Relaxed surfaces of SnWO4 (Pnna)

Miller indices refer to the conventional cell with roughly a = 5.6 Å, b = 11.7 Å, c = 5.0 Å. A slab's termination, or an adsorbate's site, needn't be the most stable one. Unless it was free, the lattice is the bulk crystal's, which may come from another functional.

A (010) slab with OH added as an adsorbate (HO17Sn4W4, net moment 0.7 μB), relaxed in r2SCAN with the first 17 atoms held:
26
Lattice="5.016 0 0 0 5.6301 0 0 0 26.4567" pbc="T T F"
Sn 3.748 4.443 6.579
O 3.122 0.628 7.387
O 2.051 3.623 7.445
O 0.081 2.107 8.49
O 4.8 4.754 8.487
W 3.783 1.056 9.046
W 1.277 3.817 9.102
O 2.608 2.31 9.622
O 2.268 5.173 9.659
O 4.539 0.548 10.694
O 0.522 3.357 10.799
Sn 1.065 1.431 11.936
Sn 3.951 4.199 12.021
O 4.494 2.273 13.158
O 0.477 5.082 13.263
O 2.748 0.457 14.297
O 2.408 3.32 14.334
W 3.727 1.947 14.809
W 1.266 4.658 14.894
O 0.164 0.807 15.46
O 4.999 3.456 15.45
O 3.049 2.064 16.645
O 1.833 5.033 16.662
Sn 1.307 1.292 17.039
H 4.513 2.162 18.333
O 0.369 1.855 18.632
